Relaxed structures from a DFT study of interstitial H in amorphous In-Ga oxide (In:Ga = 2:1)

They can include metastable forms and reference structures, such as a clean host or a free molecule. Learned potentials proposed many of the starting structures, and made any amorphous part.

A periodic cell (Ga24HIn48O108, charge +1), relaxed in HSE06:
181
Lattice="13.1928 0 0 0 13.1928 0 0 0 13.1928" pbc="T T T"
O 9.264 3.306 0.132
In 1.182 6.964 0.09
O 12.401 8.106 0.114
O 4.548 10.47 0.093
O 3.958 2.812 0.202
In 11.314 12.223 0.251
In 8.291 9.229 0.356
Ga 0.304 1.716 0.466
In 4.654 7.1 0.524
O 6.609 2.622 0.61
In 3.22 11.969 0.68
In 8.063 12.333 0.739
O 9.567 0.559 0.798
In 0.524 9.739 0.768
Ga 10.908 7.098 0.892
O 6.591 8.018 0.897
O 1.719 0.337 1.1
Ga 10.713 4.207 1.209
Ga 5.218 3.639 1.327
O 5.533 5.381 1.274
In 7.511 6.113 1.316
O 4.586 0.314 1.427
O 12.303 0.664 1.49
O 1.402 2.957 1.464
O 7.179 10.686 1.59
O 9.622 5.802 1.666
In 8.346 2.14 1.801
O 12.137 10.956 1.814
O 3.822 8.278 1.908
In 5.332 9.697 1.886
O 1.86 10.896 1.867
O 12.21 5.117 2.096
O 1.066 7.761 2.102
In 3.022 1.644 2.22
O 9.137 8.925 2.22
O 10.302 2.791 2.366
O 7.358 0.272 2.468
Ga 0.409 4.03 2.58
O 11.32 7.683 2.644
In 0.481 12.549 2.614
O 4.296 11.357 2.825
O 4.314 3.194 2.889
In 10.87 9.803 2.995
Ga 5.604 12.766 2.986
Ga 11.416 1.556 3.181
O 7.342 3.132 3.347
O 7.426 6.4 3.33
O 1.517 5.205 3.457
In 12.957 6.735 3.581
In 2.66 7.745 3.601
O 12.784 2.785 3.654
In 9.589 6.465 3.698
In 7.959 9.817 3.747
Ga 2.745 10.9 3.828
O 9.442 11.281 3.752
O 6.016 8.944 3.858
O 2.136 0.847 3.966
O 4.2 6.393 4.035
O 12.377 0.195 4.135
O 4.833 0.871 4.065
Ga 5.926 7.039 4.142
Ga 5.791 2.489 4.261
O 1.049 11.418 4.292
O 6.58 11.71 4.297
O 9.795 1.357 4.4
In 3.302 4.527 4.431
In 8.352 12.938 4.436
O 9.544 4.551 4.5
Ga 8.612 2.947 4.751
O 3.219 9.388 4.751
O 11.798 9.715 4.83
O 9.101 8.118 4.88
O 11.441 6.424 5.115
O 1.064 7.489 5.085
In 0.603 1.866 5.218
O 5.178 3.914 5.231
Ga 3.408 0.395 5.302
O 7.138 1.589 5.324
In 12.481 11.566 5.416
In 5.434 10.4 5.484
O 3.569 11.754 5.495
O 2.279 3.19 5.659
In 10.987 4.483 5.935
O 6.395 6.889 5.939
In 10.852 8.336 6.144
O 7.448 9.71 6.101
O 12.111 2.664 6.344
Ga 7.858 7.911 6.332
O 9.271 2.993 6.512
In 10.379 1.131 6.551
O 8.742 12.883 6.555
O 4.31 1.178 6.723
O 1.667 0.802 6.762
In 5.505 5.085 6.847
O 11.848 12.923 6.843
Ga 0.877 7.556 6.899
In 6.378 0.687 7.022
O 3.657 6.057 7.042
In 2.546 10.538 6.975
O 0.513 11.035 7.232
Ga 2.886 2.344 7.252
O 4.594 9.713 7.27
O 10.384 10.118 7.329
O 6.314 11.82 7.348
O 9.235 7.534 7.49
In 8.46 11.023 7.467
O 12.398 8.135 7.62
O 7.198 4.71 7.908
O 11.17 4.804 7.941
O 0.814 5.994 7.887
O 2.095 8.632 7.894
O 4.137 3.644 7.986
In 4.13 7.813 7.984
In 0.352 12.992 8.098
O 1.454 3.124 8.414
In 12.257 3.094 8.448
In 8.61 3.203 8.485
In 2.488 5 8.53
In 12.083 10.127 8.481
O 10.287 1.86 8.62
Ga 5.129 11.123 8.604
O 3.365 11.71 8.595
O 7.058 1.729 8.669
O 5.967 7.199 8.733
In 12.297 6.127 9.106
Ga 9.366 8.222 9.194
O 8.11 9.722 9.153
O 12.782 1.327 9.341
Ga 7.056 5.715 9.441
O 12.073 11.967 9.564
O 3.39 1.45 9.68
In 4.818 3.005 9.807
O 3.187 6.955 9.799
O 8.945 12.304 9.922
O 5.569 12.511 9.931
In 10.727 0.371 9.971
O 10.644 7.024 10.05
O 0.22 9.805 10.146
O 4.996 9.907 10.056
Ga 3.442 12.845 10.074
In 1.408 1.901 10.163
O 8.487 4.461 10.209
O 8.076 7.162 10.211
In 6.532 8.585 10.226
O 1.473 12.76 10.16
O 12.516 4.253 10.255
In 1.698 8.344 10.328
O 10.429 9.593 10.272
In 7.355 0.502 10.392
O 5.647 4.886 10.393
O 3.09 4.249 10.604
O 0.097 7.101 10.709
Ga 8.989 10.692 10.85
Ga 0.219 11.566 10.825
Ga 4.14 5.869 10.986
O 8.924 1.729 11.223
O 6.075 2.146 11.184
In 11.727 8.38 11.366
In 9.379 6.051 11.519
O 5.497 7.15 11.702
O 7.421 9.954 11.7
In 5.545 11.216 11.688
O 11.372 0.493 11.923
In 7.634 3.449 11.934
H 6.276 6.57 11.921
O 3.834 12.784 11.941
Ga 12.418 4.373 12.048
O 1.142 2.293 12.101
O 1.793 8.745 12.435
O 6.771 12.864 12.393
O 7.624 5.509 12.538
Ga 10.217 1.79 12.647
O 13.038 11.287 12.563
In 2.388 3.915 12.651
O 11.065 5.501 12.734
O 3.213 5.988 12.693
In 5.208 1.131 12.798
O 9.763 7.863 12.76
O 9.537 11.108 12.786
O 0.693 5.05 12.907
O 11.871 2.936 13.154

A periodic cell (Ga24HIn48O108, charge +1), relaxed in r2SCAN:
181
Lattice="13.1928 0 0 0 13.1928 0 0 0 13.1928" pbc="T T T"
O 4.535 10.336 0.024
O 9.319 3.272 0.128
O 12.467 8.111 0.083
O 3.98 2.745 0.257
In 8.35 9.305 0.344
In 11.358 12.21 0.291
Ga 0.334 1.711 0.486
O 6.648 2.61 0.619
H 4.569 5.702 0.662
O 6.592 8.204 0.733
In 3.246 11.935 0.694
In 8.107 12.376 0.736
O 9.649 0.56 0.843
Ga 10.922 7.106 0.885
In 0.466 9.694 0.942
O 1.757 0.306 1.109
Ga 10.698 4.258 1.212
O 5.34 5.365 1.192
In 7.284 6.302 1.153
O 4.639 0.261 1.41
Ga 5.26 3.57 1.373
O 12.344 0.671 1.547
O 1.436 2.943 1.499
O 9.602 5.851 1.612
O 7.186 10.771 1.613
In 8.393 2.171 1.826
O 3.872 8.272 1.848
In 5.446 9.62 1.948
O 1.898 10.856 1.898
O 12.153 10.976 1.89
O 1.069 7.791 2.033
O 12.228 5.139 2.102
In 3.066 1.625 2.232
O 9.118 8.941 2.252
O 10.334 2.854 2.4
O 7.392 0.301 2.48
Ga 0.434 4.044 2.582
O 11.354 7.722 2.612
In 0.54 12.596 2.695
O 4.333 11.309 2.787
O 4.344 3.182 2.93
In 10.867 9.799 3.038
Ga 5.644 12.727 2.965
Ga 11.435 1.582 3.196
O 7.336 6.387 3.191
O 7.314 3.158 3.336
O 1.533 5.239 3.461
In 2.675 7.721 3.512
In 9.492 6.463 3.623
In 12.946 6.731 3.584
O 12.805 2.809 3.672
In 7.99 9.831 3.828
Ga 2.768 10.855 3.808
O 9.5 11.289 3.843
O 6.04 8.925 3.908
O 2.13 0.803 3.959
O 4.831 0.829 4.042
O 4.196 6.391 4.023
Ga 5.911 7.015 4.13
O 12.391 0.219 4.204
Ga 5.77 2.474 4.258
O 1.067 11.379 4.332
O 6.615 11.695 4.298
O 9.808 1.377 4.388
In 8.367 12.963 4.436
In 3.298 4.569 4.529
O 9.471 4.592 4.521
O 3.218 9.343 4.745
Ga 8.578 2.965 4.759
O 11.851 9.654 4.845
O 9.075 8.08 4.88
O 11.437 6.417 5.113
O 1.068 7.499 5.064
In 0.609 1.848 5.239
Ga 3.419 0.369 5.309
O 7.143 1.594 5.303
O 5.195 3.897 5.258
In 12.464 11.536 5.449
In 5.456 10.41 5.513
O 3.598 11.726 5.468
O 2.296 3.156 5.68
In 10.965 4.49 5.931
O 6.42 6.835 5.91
In 10.847 8.296 6.148
O 7.466 9.69 6.126
O 12.116 2.661 6.341
Ga 7.847 7.88 6.366
In 10.403 1.124 6.547
O 9.285 2.985 6.5
O 8.716 12.914 6.577
O 4.343 1.167 6.714
O 1.703 0.766 6.771
In 5.549 5.057 6.881
O 3.644 6 6.937
Ga 0.848 7.514 6.87
In 2.539 10.491 6.924
O 11.856 12.896 6.901
In 6.423 0.685 7.032
Ga 2.923 2.314 7.28
O 4.578 9.676 7.268
O 10.395 10.136 7.271
O 0.513 10.989 7.255
O 6.298 11.796 7.308
O 9.245 7.503 7.501
In 8.472 11.033 7.494
O 12.392 8.105 7.653
O 7.252 4.717 7.942
O 0.787 5.948 7.858
In 4.154 7.742 7.926
O 2.085 8.578 7.896
O 4.166 3.637 8.01
O 11.119 4.771 7.968
In 0.401 12.951 8.137
O 1.476 3.112 8.417
In 12.285 3.072 8.44
In 8.686 3.235 8.494
In 2.503 4.993 8.54
In 12.05 10.119 8.497
O 3.35 11.72 8.544
O 10.331 1.855 8.618
Ga 5.116 11.12 8.579
O 7.106 1.756 8.663
O 6.014 7.171 8.666
In 12.289 6.101 9.113
O 8.093 9.698 9.146
Ga 9.344 8.197 9.206
O 12.818 1.304 9.363
Ga 7.081 5.708 9.491
O 12.102 11.939 9.612
O 3.411 1.432 9.675
O 3.153 6.793 9.699
O 8.963 12.286 9.84
In 4.837 3.022 9.85
O 5.576 12.546 9.884
In 10.76 0.37 9.992
O 4.986 9.947 10.038
O 10.663 7.026 10.06
In 1.697 8.265 10.148
Ga 3.457 12.821 10.06
In 1.437 1.916 10.191
O 8.545 4.457 10.235
O 8.083 7.165 10.248
O 10.435 9.601 10.222
O 0.198 9.739 10.186
O 1.499 12.711 10.208
O 12.557 4.22 10.252
In 6.472 8.531 10.28
In 7.394 0.508 10.36
O 5.695 4.898 10.462
O 3.142 4.214 10.67
O 0.137 7.041 10.77
Ga 8.977 10.683 10.789
Ga 0.243 11.516 10.874
Ga 4.205 5.908 11.059
O 9.011 1.67 11.221
O 6.124 2.133 11.188
In 11.751 8.412 11.346
O 5.157 7.455 11.525
In 9.401 6.058 11.552
O 7.432 9.999 11.674
In 5.594 11.235 11.651
O 11.457 0.458 11.949
In 7.679 3.435 11.944
O 3.88 12.722 11.946
Ga 12.435 4.326 12.045
O 1.208 2.263 12.14
O 2.024 8.64 12.316
O 6.813 12.867 12.37
O 7.706 5.435 12.58
O 13.075 11.188 12.617
Ga 10.292 1.77 12.666
In 2.446 3.915 12.694
O 11.112 5.492 12.74
O 9.839 7.92 12.736
In 5.237 1.114 12.787
O 3.273 5.997 12.801
O 9.569 11.118 12.774
O 0.696 4.975 12.939
In 4.014 8.229 13.001
O 11.912 2.899 13.163
In 1.132 6.913 13.173

A periodic cell (Ga24HIn48O108, charge +1), relaxed in HSE06:
181
Lattice="13.1928 0 0 0 13.1928 0 0 0 13.1928" pbc="T T T"
In 1.145 6.909 0.022
O 4.541 10.338 0.02
O 12.482 8.105 0.069
O 3.968 2.753 0.239
O 9.309 3.272 0.157
In 11.349 12.207 0.271
In 8.372 9.311 0.351
Ga 0.318 1.728 0.475
O 6.641 2.609 0.632
H 4.571 5.705 0.664
O 6.638 8.207 0.744
In 3.263 11.938 0.707
In 8.101 12.371 0.746
O 9.625 0.562 0.842
Ga 10.924 7.108 0.895
In 0.449 9.7 0.912
O 1.76 0.304 1.12
In 7.276 6.303 1.145
Ga 10.692 4.253 1.222
O 5.341 5.355 1.178
O 4.632 0.279 1.418
Ga 5.242 3.564 1.36
O 12.341 0.664 1.515
O 1.422 2.942 1.491
O 9.622 5.857 1.637
O 7.181 10.767 1.61
In 8.386 2.16 1.834
O 3.9 8.252 1.827
O 1.894 10.842 1.848
In 5.456 9.608 1.935
O 12.145 10.973 1.867
O 1.091 7.785 2.028
O 12.232 5.131 2.099
In 3.048 1.622 2.226
O 9.14 8.959 2.251
O 10.333 2.835 2.404
O 7.393 0.285 2.496
Ga 0.427 4.035 2.588
O 11.392 7.748 2.597
In 0.526 12.584 2.65
O 4.328 11.311 2.769
O 4.339 3.162 2.92
In 10.871 9.811 3.038
Ga 5.644 12.721 2.971
Ga 11.436 1.572 3.201
O 7.334 6.36 3.179
O 7.332 3.118 3.367
O 1.533 5.222 3.453
In 2.698 7.717 3.494
In 9.478 6.431 3.64
In 12.953 6.736 3.577
O 12.806 2.796 3.674
In 7.989 9.819 3.812
Ga 2.771 10.851 3.8
O 9.473 11.279 3.832
O 6.058 8.902 3.888
O 2.148 0.827 3.974
O 4.195 6.373 4.024
O 4.85 0.818 4.06
Ga 5.916 6.994 4.124
O 12.405 0.207 4.167
Ga 5.786 2.454 4.276
O 1.067 11.379 4.272
O 6.596 11.672 4.305
O 9.808 1.359 4.406
In 3.302 4.538 4.477
O 9.481 4.57 4.54
In 8.359 12.942 4.451
O 3.274 9.336 4.682
Ga 8.597 2.936 4.778
O 9.079 8.062 4.871
O 11.821 9.694 4.855
O 1.08 7.5 5.047
O 11.435 6.411 5.092
In 0.615 1.857 5.237
Ga 3.428 0.364 5.304
O 7.143 1.572 5.34
O 5.178 3.88 5.254
In 12.505 11.552 5.426
In 5.433 10.369 5.487
O 3.571 11.716 5.478
O 2.286 3.18 5.677
In 10.982 4.483 5.925
O 6.435 6.807 5.898
In 10.848 8.298 6.137
O 7.45 9.671 6.115
O 12.118 2.658 6.346
Ga 7.848 7.866 6.351
O 9.29 2.974 6.522
In 10.395 1.113 6.563
O 8.753 12.872 6.566
O 4.322 1.163 6.722
O 1.681 0.791 6.782
In 5.534 5.042 6.871
Ga 0.868 7.53 6.858
O 11.868 12.902 6.862
O 3.675 6.016 6.993
In 2.561 10.534 6.998
In 6.394 0.681 7.051
O 0.531 11.018 7.244
Ga 2.909 2.338 7.266
O 4.579 9.689 7.269
O 10.386 10.1 7.305
O 6.317 11.804 7.324
O 9.241 7.511 7.492
In 8.468 11.002 7.461
O 12.406 8.125 7.612
O 11.165 4.782 7.938
O 0.811 5.987 7.881
O 2.097 8.6 7.888
O 4.157 3.627 8.027
O 7.212 4.699 7.955
In 4.164 7.761 7.958
In 0.376 12.972 8.122
O 1.484 3.123 8.435
In 12.274 3.074 8.444
In 8.655 3.217 8.5
In 2.508 5.005 8.549
In 12.065 10.119 8.479
O 10.327 1.85 8.632
Ga 5.15 11.134 8.597
O 3.386 11.73 8.581
O 7.135 1.715 8.663
O 6.019 7.201 8.686
In 12.287 6.103 9.102
Ga 9.344 8.207 9.195
O 8.11 9.716 9.15
O 12.818 1.313 9.357
Ga 7.065 5.713 9.49
O 12.104 11.946 9.585
O 3.147 6.823 9.714
O 3.413 1.443 9.75
In 4.8 3.054 9.889
O 8.973 12.311 9.907
O 5.59 12.554 9.91
In 10.759 0.363 9.991
O 10.651 7.024 10.044
O 5.031 9.961 10.044
In 1.668 8.254 10.141
Ga 3.464 12.831 10.091
In 1.43 1.902 10.187
O 12.517 4.23 10.248
O 8.525 4.457 10.227
O 8.084 7.166 10.243
O 10.44 9.598 10.241
O 0.212 9.752 10.152
O 1.499 12.713 10.199
In 6.485 8.531 10.306
In 7.393 0.518 10.385
O 5.671 4.927 10.464
O 3.129 4.25 10.671
O 0.101 7.061 10.731
Ga 8.981 10.681 10.785
Ga 0.241 11.514 10.85
Ga 4.195 5.938 11.072
O 8.977 1.704 11.246
O 6.112 2.154 11.193
In 11.731 8.391 11.347
In 9.396 6.063 11.542
O 5.148 7.482 11.544
O 7.447 10.002 11.682
In 5.611 11.239 11.662
O 11.418 0.462 11.943
In 7.687 3.434 11.952
Ga 12.417 4.34 12.041
O 3.89 12.714 11.966
O 1.197 2.271 12.13
O 2.005 8.618 12.303
O 6.805 12.874 12.392
O 7.73 5.426 12.591
O 13.047 11.185 12.586
Ga 10.271 1.773 12.675
In 2.434 3.92 12.677
O 11.094 5.493 12.74
O 9.849 7.915 12.741
In 5.235 1.119 12.791
O 3.27 5.996 12.812
O 9.566 11.119 12.806
O 0.697 4.992 12.9
In 3.981 8.257 12.987
O 11.9 2.906 13.152

A periodic cell (Ga24HIn48O108, charge +1), relaxed in r2SCAN:
181
Lattice="13.1928 0 0 0 13.1928 0 0 0 13.1928" pbc="T T T"
O 9.292 3.253 0.127
O 12.434 8.099 0.12
O 4.543 10.491 0.102
O 3.953 2.788 0.211
In 8.479 9.293 0.343
In 11.351 12.203 0.292
Ga 0.317 1.696 0.489
In 4.505 7.123 0.458
O 6.605 2.646 0.611
O 6.784 7.911 0.6
In 3.189 11.996 0.651
In 8.065 12.331 0.739
O 9.6 0.532 0.832
In 0.583 9.698 0.826
Ga 10.969 7.051 0.89
O 1.715 0.335 1.103
Ga 10.731 4.191 1.213
O 5.473 5.43 1.237
Ga 5.196 3.671 1.31
In 7.518 5.94 1.319
O 4.592 0.31 1.425
O 12.311 0.658 1.542
O 1.416 2.946 1.486
O 7.216 10.631 1.576
O 9.648 5.783 1.667
In 8.353 2.143 1.8
In 5.319 9.797 1.913
O 1.899 10.899 1.926
O 12.179 10.944 1.852
O 3.924 8.296 1.951
O 12.217 5.127 2.102
O 1.103 7.775 2.077
In 3.04 1.655 2.242
O 9.157 8.89 2.254
O 10.305 2.812 2.395
O 7.35 0.285 2.452
Ga 0.423 4.038 2.58
O 11.35 7.675 2.641
In 0.503 12.563 2.679
O 4.321 3.236 2.896
O 4.302 11.397 2.87
In 10.902 9.787 3.016
Ga 5.593 12.812 3.001
Ga 11.419 1.559 3.192
O 7.335 3.197 3.31
O 7.414 6.479 3.271
O 1.507 5.224 3.49
In 12.979 6.734 3.597
In 2.659 7.762 3.6
O 12.785 2.796 3.659
In 9.596 6.506 3.676
O 9.475 11.294 3.748
O 6.029 8.965 3.824
In 7.983 9.822 3.778
Ga 2.737 10.915 3.846
O 2.107 0.802 3.952
O 4.196 6.407 4.017
O 4.796 0.914 4.06
Ga 5.909 7.062 4.121
O 12.367 0.205 4.194
Ga 5.775 2.538 4.233
O 6.59 11.733 4.285
O 9.793 1.369 4.389
O 1.034 11.388 4.356
In 8.361 12.954 4.422
In 3.296 4.569 4.504
O 9.508 4.597 4.502
Ga 8.597 2.977 4.732
O 3.242 9.398 4.764
O 9.095 8.126 4.898
O 11.827 9.672 4.85
O 11.45 6.436 5.131
O 1.068 7.529 5.103
In 0.595 1.855 5.23
O 5.204 3.951 5.24
Ga 3.383 0.411 5.329
O 7.136 1.62 5.27
In 5.43 10.428 5.482
In 12.439 11.548 5.461
O 3.571 11.771 5.501
O 2.304 3.147 5.66
In 10.973 4.498 5.936
O 6.377 6.916 5.923
O 7.446 9.726 6.094
In 10.845 8.325 6.173
O 12.106 2.667 6.339
Ga 7.843 7.922 6.349
In 10.381 1.137 6.543
O 9.273 3.002 6.487
O 8.702 12.921 6.559
O 4.331 1.188 6.729
O 1.689 0.779 6.765
In 5.52 5.111 6.875
Ga 0.854 7.557 6.914
O 11.831 12.916 6.899
In 6.409 0.704 6.997
O 3.619 6.046 6.956
In 2.524 10.531 6.954
Ga 2.909 2.336 7.288
O 4.584 9.706 7.262
O 10.377 10.162 7.288
O 0.487 11.01 7.266
O 6.295 11.821 7.318
O 9.217 7.526 7.508
In 8.443 11.047 7.495
O 12.379 8.126 7.67
O 7.227 4.74 7.923
O 0.782 5.966 7.857
In 4.118 7.793 7.938
O 2.075 8.631 7.921
O 4.152 3.672 7.989
O 11.126 4.796 7.966
In 0.371 12.974 8.129
O 1.451 3.129 8.399
In 12.26 3.088 8.441
In 8.643 3.233 8.469
In 2.486 5.016 8.546
In 12.035 10.13 8.517
O 10.296 1.865 8.611
Ga 5.117 11.121 8.583
O 3.351 11.725 8.562
O 7.071 1.758 8.653
O 5.943 7.154 8.725
In 12.299 6.121 9.121
Ga 9.319 8.196 9.22
O 8.056 9.699 9.155
O 12.783 1.321 9.357
Ga 7.066 5.703 9.49
O 3.389 1.453 9.618
O 12.067 11.96 9.61
O 3.147 6.879 9.729
In 4.825 3.025 9.82
O 8.927 12.276 9.839
O 5.564 12.521 9.903
In 10.72 0.378 9.984
O 4.961 9.929 10.037
Ga 3.445 12.85 10.048
O 10.65 7.021 10.059
In 1.415 1.922 10.164
O 8.524 4.45 10.209
O 10.403 9.587 10.241
O 0.174 9.773 10.2
O 1.477 12.744 10.172
O 12.544 4.231 10.255
O 8.057 7.163 10.262
In 1.728 8.351 10.31
In 6.419 8.512 10.304
In 7.356 0.495 10.355
O 5.678 4.891 10.458
O 3.113 4.232 10.609
O 0.138 7.066 10.767
Ga 8.925 10.662 10.769
Ga 0.22 11.558 10.864
Ga 4.192 5.937 10.998
O 8.976 1.661 11.21
O 6.097 2.125 11.171
In 11.744 8.403 11.364
In 9.409 6.029 11.528
O 5.228 7.375 11.709
O 7.416 9.941 11.715
In 5.541 11.215 11.671
O 11.416 0.455 11.942
In 7.659 3.416 11.919
O 3.837 12.799 11.92
Ga 12.425 4.312 12.048
O 1.143 2.266 12.113
O 1.859 8.74 12.436
O 6.786 12.858 12.379
In 2.39 3.898 12.642
O 7.726 5.409 12.572
O 13.102 11.276 12.616
Ga 10.251 1.745 12.663
O 11.094 5.464 12.746
O 3.121 5.944 12.673
O 9.855 7.863 12.744
In 5.225 1.135 12.8
O 9.561 11.103 12.778
H 6.589 7.685 12.853
O 0.657 4.98 12.964
O 11.884 2.89 13.176
In 1.127 6.93 13.161

A periodic cell (Ga24HIn48O108, charge +1), relaxed in HSE06:
181
Lattice="13.1928 0 0 0 13.1928 0 0 0 13.1928" pbc="T T T"
In 1.173 6.937 0.074
O 12.443 8.086 0.123
O 4.551 10.523 0.114
O 3.959 2.815 0.185
O 9.286 3.245 0.152
In 8.485 9.287 0.338
In 11.328 12.207 0.266
Ga 0.311 1.713 0.48
In 4.584 7.079 0.473
O 6.608 2.627 0.621
O 6.833 7.867 0.575
In 3.198 12.014 0.667
O 9.571 0.523 0.823
In 0.555 9.731 0.76
In 8.05 12.313 0.751
Ga 10.974 7.038 0.898
O 1.713 0.345 1.116
Ga 10.736 4.17 1.216
Ga 5.199 3.649 1.311
O 5.523 5.399 1.265
In 7.558 5.922 1.318
O 4.581 0.343 1.437
O 12.305 0.653 1.502
O 1.411 2.954 1.478
O 7.199 10.605 1.565
O 9.668 5.77 1.683
In 8.35 2.12 1.807
O 12.156 10.938 1.816
O 3.962 8.263 1.929
In 5.293 9.81 1.923
O 1.876 10.898 1.867
O 12.225 5.112 2.093
O 1.127 7.748 2.101
In 3.019 1.655 2.25
O 9.175 8.9 2.237
O 10.306 2.781 2.393
O 7.346 0.261 2.467
Ga 0.415 4.023 2.591
O 11.362 7.67 2.645
In 0.479 12.54 2.627
O 4.272 11.421 2.85
O 4.314 3.217 2.89
In 10.9 9.792 3.007
Ga 5.584 12.817 3.013
Ga 11.419 1.538 3.191
O 7.347 3.15 3.337
O 7.435 6.461 3.264
O 1.501 5.197 3.498
In 12.992 6.734 3.6
In 2.69 7.757 3.59
O 12.788 2.77 3.657
In 9.614 6.485 3.689
In 7.978 9.8 3.75
O 9.438 11.279 3.726
O 6.045 8.941 3.805
Ga 2.734 10.921 3.853
O 2.119 0.83 3.976
O 4.203 6.388 4.02
O 12.369 0.177 4.145
O 4.807 0.908 4.088
Ga 5.925 7.036 4.11
Ga 5.789 2.517 4.263
O 1.025 11.383 4.295
O 6.557 11.713 4.289
O 9.787 1.348 4.402
In 8.348 12.927 4.437
In 3.301 4.54 4.464
O 9.529 4.576 4.507
Ga 8.619 2.952 4.74
O 3.313 9.399 4.691
O 11.793 9.712 4.85
O 9.104 8.115 4.887
O 11.457 6.43 5.122
O 1.089 7.532 5.084
In 0.603 1.873 5.234
O 5.188 3.935 5.244
Ga 3.38 0.41 5.34
O 7.135 1.595 5.308
In 12.469 11.564 5.438
In 5.41 10.383 5.462
O 3.534 11.764 5.517
O 2.297 3.172 5.666
In 10.987 4.491 5.931
O 6.395 6.887 5.907
O 7.431 9.707 6.083
In 10.845 8.336 6.163
O 12.11 2.671 6.343
Ga 7.847 7.909 6.329
O 9.274 2.998 6.5
O 8.743 12.873 6.542
In 10.367 1.129 6.553
O 4.31 1.185 6.748
O 1.671 0.803 6.773
In 5.503 5.104 6.87
Ga 0.874 7.573 6.898
O 11.845 12.935 6.851
In 6.379 0.7 7.018
O 3.643 6.065 7.013
In 2.539 10.578 7.032
Ga 2.898 2.361 7.285
O 4.585 9.727 7.268
O 10.377 10.134 7.322
O 0.498 11.045 7.252
O 6.323 11.83 7.345
O 9.215 7.537 7.495
In 8.443 11.016 7.465
O 12.392 8.144 7.629
O 7.189 4.728 7.933
O 11.157 4.806 7.94
O 0.801 6 7.868
O 2.09 8.655 7.88
O 4.141 3.67 8.011
In 4.115 7.82 7.968
In 0.341 13 8.111
O 1.454 3.139 8.419
In 12.244 3.094 8.447
In 8.613 3.219 8.468
In 12.058 10.126 8.506
O 7.11 1.714 8.649
O 10.288 1.861 8.617
In 2.482 5.03 8.551
Ga 5.146 11.139 8.602
O 3.383 11.743 8.599
O 5.937 7.185 8.739
In 12.292 6.13 9.098
Ga 9.317 8.199 9.21
O 8.078 9.711 9.158
O 12.774 1.332 9.35
Ga 7.044 5.708 9.489
O 12.064 11.97 9.578
O 3.386 1.477 9.685
O 3.127 6.932 9.752
In 4.778 3.068 9.869
O 8.933 12.295 9.902
O 5.569 12.537 9.932
In 10.71 0.373 9.979
O 10.625 7.007 10.039
O 5.005 9.949 10.048
Ga 3.454 12.873 10.077
In 1.399 1.909 10.164
O 12.509 4.248 10.249
O 8.5 4.444 10.198
O 0.224 9.813 10.15
O 1.475 12.766 10.159
O 8.051 7.161 10.254
In 1.689 8.345 10.342
In 6.431 8.516 10.318
O 10.414 9.577 10.263
In 7.352 0.502 10.375
O 5.645 4.924 10.455
O 3.092 4.29 10.612
O 0.078 7.104 10.711
Ga 8.933 10.658 10.767
Ga 0.221 11.572 10.83
Ga 4.173 5.98 11.007
O 8.945 1.687 11.228
O 6.083 2.146 11.171
In 11.698 8.357 11.383
In 9.399 6.019 11.51
O 5.236 7.387 11.719
O 7.429 9.941 11.716
In 5.551 11.222 11.685
O 11.379 0.464 11.93
In 7.667 3.404 11.923
O 3.838 12.806 11.941
Ga 12.419 4.339 12.043
O 1.141 2.283 12.106
O 1.817 8.729 12.443
O 6.775 12.864 12.401
In 2.385 3.914 12.634
O 7.746 5.386 12.574
O 13.064 11.29 12.573
Ga 10.229 1.746 12.668
O 11.078 5.468 12.739
O 3.143 5.952 12.715
O 9.861 7.849 12.747
In 5.22 1.142 12.802
H 6.646 7.641 12.833
O 9.552 11.099 12.805
O 0.671 5.02 12.915
O 11.882 2.907 13.165
